Relaxed crystal structures

HgGe2O5 (P-1), relaxed in r2SCAN:
{"group": "P-1", "cell": {"a": 5.455, "b": 5.542, "c": 7.071, "alpha": 105.42, "beta": 104.46, "gamma": 104.55}, "sites": [["Hg", "2i", 0.3344, 0.6868, 0.2458], ["Ge", "1a", 0, 0, 0], ["Ge", "1b", 0, 0, 0.5], ["Ge", "2i", 0.3157, 0.6838, 0.7585], ["O", "2i", 0.0807, 0.6872, 0.8887], ["O", "2i", 0.0862, 0.9478, 0.2559], ["O", "2i", 0.2725, 0.3534, 0.6128], ["O", "2i", 0.2743, 0.8636, 0.5912], ["O", "2i", 0.363, 0.2166, 0.0597]]}
